Relaxed surfaces of CoGeAs (P21/c)

Miller indices refer to the conventional cell with roughly a = 5.6 Å, b = 6.0 Å, c = 6.2 Å, beta = 117.1°. A slab's termination, or an adsorbate's site, needn't be the most stable one. Unless it was free, the lattice is the bulk crystal's, which may come from another functional.

A (100) slab (8 As, 8 Co and 8 Ge atoms), relaxed in RPBE:
24
Lattice="5.9997 0 0 0 6.2147 0 0 0 22.5526" pbc="T T F"
Ge 2.065 0.22 7.191
Ge 0.935 3.327 7.192
Co 5.974 1.197 7.679
Co 3.025 4.304 7.679
As 3.8 2.111 7.754
As 5.199 5.219 7.753
As 0.759 2.054 9.658
As 2.24 5.161 9.658
Co 2.941 2.92 9.99
Co 0.059 6.027 9.99
Ge 3.898 0.78 10.397
Ge 5.101 3.888 10.397
Ge 0.898 0.734 12.155
Ge 2.102 3.842 12.156
Co 3.059 1.702 12.562
Co 5.941 4.81 12.563
As 5.24 2.568 12.894
As 3.76 5.676 12.894
As 2.2 2.511 14.799
As 0.801 5.618 14.799
Co 2.975 0.318 14.873
Co 0.026 3.425 14.873
Ge 5.065 1.295 15.361
Ge 3.935 4.402 15.361

A (100) slab with H added as an adsorbate (8 As, 8 Co, 8 Ge and 1 H atoms), relaxed in RPBE with the first 12 atoms held:
25
Lattice="5.9997 0 0 0 6.2147 0 0 0 22.5526" pbc="T T F"
Ge 2.065 0.22 5.941
Ge 0.935 3.327 5.942
Co 5.974 1.197 6.429
Co 3.025 4.304 6.429
As 3.8 2.111 6.504
As 5.199 5.219 6.503
As 0.759 2.054 8.408
As 2.24 5.161 8.408
Co 2.941 2.92 8.74
Co 0.059 6.027 8.74
Ge 3.898 0.78 9.147
Ge 5.101 3.888 9.147
Ge 0.897 0.729 10.895
Ge 2.116 3.835 10.92
Co 3.054 1.679 11.341
Co 5.954 4.8 11.306
As 5.238 2.562 11.626
As 3.774 5.658 11.655
As 0.803 5.624 13.526
As 2.176 2.504 13.563
Co 0.021 3.424 13.613
Co 2.988 0.347 13.705
Ge 5.109 1.293 14.074
Ge 3.928 4.377 14.058
H 2.806 0.329 15.198

A (100) slab with H added as an adsorbate (8 As, 8 Co, 8 Ge and 1 H atoms), relaxed in RPBE with the first 12 atoms held:
25
Lattice="5.9997 0 0 0 6.2147 0 0 0 22.5526" pbc="T T F"
Ge 2.065 0.22 5.941
Ge 0.935 3.327 5.942
Co 5.974 1.197 6.429
Co 3.025 4.304 6.429
As 3.8 2.111 6.504
As 5.199 5.219 6.503
As 0.759 2.054 8.408
As 2.24 5.161 8.408
Co 2.941 2.92 8.74
Co 0.059 6.027 8.74
Ge 3.898 0.78 9.147
Ge 5.101 3.888 9.147
Ge 0.9 0.754 10.885
Ge 2.109 3.862 10.909
Co 3.053 1.716 11.311
Co 5.944 4.834 11.3
As 5.23 2.59 11.622
As 3.771 5.683 11.679
As 2.192 2.504 13.506
As 0.755 5.592 13.524
Co 2.934 0.273 13.615
Co 0.004 3.398 13.601
Ge 5.014 1.29 14.088
Ge 3.863 4.301 14.406
H 3.547 4.26 15.958

A (100) slab with S added as an adsorbate (8 As, 8 Co, 8 Ge and 1 S atoms), relaxed in RPBE with the first 12 atoms held:
25
Lattice="5.9997 0 0 0 6.2147 0 0 0 22.5526" pbc="T T F"
Ge 2.065 0.22 5.941
Ge 0.935 3.327 5.942
Co 5.974 1.197 6.429
Co 3.025 4.304 6.429
As 3.8 2.111 6.504
As 5.199 5.219 6.503
As 0.759 2.054 8.408
As 2.24 5.161 8.408
Co 2.941 2.92 8.74
Co 0.059 6.027 8.74
Ge 3.898 0.78 9.147
Ge 5.101 3.888 9.147
Ge 0.892 0.75 10.895
Ge 2.121 3.871 10.893
Co 3.049 1.725 11.337
Co 5.953 4.807 11.279
As 5.228 2.592 11.635
As 3.769 5.673 11.676
As 2.135 2.514 13.526
As 0.752 5.591 13.456
Co 2.931 0.359 13.601
Co 5.987 3.397 13.645
Ge 5.129 1.197 14.224
Ge 3.91 4.354 14.244
S 3.67 6.189 15.72

A (100) slab (12 As, 12 Co and 12 Ge atoms), relaxed in r2SCAN:
36
Lattice="5.9055 0 0 0 6.1216 0 0 0 27.4491" pbc="T T F"
Ge 2.041 0.248 7.213
Ge 0.912 3.308 7.213
Co 5.866 1.196 7.605
Co 2.993 4.257 7.605
As 3.716 2.077 7.78
As 5.142 5.137 7.78
As 0.721 2.07 9.599
As 2.232 5.131 9.599
Co 2.896 2.922 9.914
Co 0.057 5.983 9.914
Ge 3.824 0.773 10.4
Ge 5.034 3.834 10.4
Ge 0.843 0.72 12.041
Ge 2.11 3.781 12.041
Co 3.003 1.618 12.49
Co 5.855 4.679 12.49
As 5.169 2.482 12.914
As 3.689 5.543 12.914
As 2.216 2.484 14.535
As 0.736 5.545 14.535
Co 2.903 0.288 14.96
Co 0.05 3.349 14.96
Ge 5.063 1.186 15.408
Ge 3.795 4.246 15.408
Ge 2.081 1.133 17.049
Ge 0.871 4.194 17.049
Co 5.849 2.045 17.535
Co 3.01 5.106 17.535
As 3.674 2.897 17.85
As 5.185 5.957 17.85
As 0.763 2.89 19.669
As 2.189 5.951 19.669
Co 0.039 0.71 19.844
Co 2.913 3.771 19.845
Ge 3.864 1.658 20.236
Ge 4.994 4.719 20.236

A (10-1) slab (12 As, 12 Co and 12 Ge atoms, net moment 0.1 μB), relaxed in r2SCAN:
36
Lattice="5.9055 0 0 0 6.1286 0 0 0 27.4325" pbc="T T F"
As 3.584 4.718 7.003
Ge 4.793 1.672 7.318
Co 2.769 0.65 7.624
Ge 2.011 2.878 7.749
Co 5.683 3.826 7.672
As 0.628 5.946 7.828
Ge 3.794 5.813 9.493
As 5.216 2.81 9.647
Co 3.039 1.953 9.974
Co 0.054 4.992 9.996
Ge 0.915 1.019 10.392
As 2.209 4.096 10.385
As 3.701 1.046 12.011
Ge 5.056 4.144 12.063
Co 2.896 3.21 12.441
Co 5.873 0.213 12.48
As 0.734 2.372 12.915
Ge 2.123 5.425 12.911
Ge 3.783 2.361 14.521
As 5.172 5.414 14.517
Co 0.032 1.445 14.952
Co 3.01 4.576 14.991
As 2.204 0.611 15.422
Ge 0.849 3.642 15.37
Ge 4.99 0.639 17.041
As 3.697 3.69 17.047
Co 5.851 2.794 17.436
Co 2.866 5.833 17.459
As 0.69 4.976 17.785
Ge 2.111 1.973 17.939
As 5.278 1.84 19.604
Ge 3.895 4.908 19.684
Co 3.136 1.007 19.809
Co 0.223 3.96 19.761
Ge 1.113 6.114 20.115
As 2.322 3.068 20.43

A (010) slab (8 As, 8 Co and 8 Ge atoms), relaxed in r2SCAN:
24
Lattice="5.6326 0 0 2.8087 5.4392 0 0 0 24.5591" pbc="T T F"
As 6.992 4.422 6.956
Ge 4.212 4.395 7.46
Co 5.683 2.748 7.884
Co 2.723 2.778 7.939
Ge 4.21 0.949 8.614
As 1.394 1.051 8.616
Ge 5.669 3.711 10.009
As 2.804 3.697 10.098
Co 1.404 0 10.743
Co 7.072 5.436 10.833
As 5.646 1.74 11.551
Ge 2.837 1.711 11.654
Ge 4.242 4.431 12.905
As 7.051 4.459 13.008
Co 5.668 2.717 13.726
Co 2.808 2.72 13.815
As 1.4 0.977 14.462
Ge 4.265 0.991 14.551
Ge 5.614 3.669 15.945
As 2.798 3.77 15.944
Co 1.318 0.058 16.62
Co 4.278 0.028 16.676
Ge 2.807 1.675 17.099
As 5.587 1.703 17.603

A (011) slab (12 As, 12 Co and 12 Ge atoms, net moment 0.2 μB), relaxed in r2SCAN:
36
Lattice="5.6326 0 0 2.8087 8.0287 0 0 0 25.6955" pbc="T T F"
As 4.202 3.903 7.544
Ge 1.408 4 7.519
As 2.816 0.144 8.103
Ge 5.638 0.238 8.301
Co 2.837 2.42 8.785
Co 5.626 2.519 8.844
Co 7.012 6.418 8.809
Co 4.265 6.436 8.878
Ge 2.822 4.749 9.684
As 5.648 4.764 9.736
As 4.219 1.861 10.616
Ge 1.423 1.932 10.665
Ge 7.04 7.408 10.99
As 4.228 7.454 11.044
As 2.82 4.556 12.143
Ge 5.647 4.617 12.272
Co 4.21 2.825 12.818
Co 2.839 6.809 12.83
Co 1.438 2.837 12.878
Co 5.618 6.881 12.865
Ge 5.634 1.044 13.423
As 2.828 1.106 13.553
As 4.229 6.236 14.651
Ge 7.049 6.282 14.706
Ge 4.224 3.73 15.031
As 1.429 3.8 15.08
Ge 2.826 0.912 16.012
As 5.632 0.898 15.96
Co 4.192 7.254 16.818
Co 5.654 3.142 16.852
Co 2.81 3.241 16.911
Co 7.077 7.272 16.887
Ge 5.642 5.423 17.395
As 2.831 5.517 17.593
Ge 4.24 1.661 18.177
As 1.446 1.759 18.152
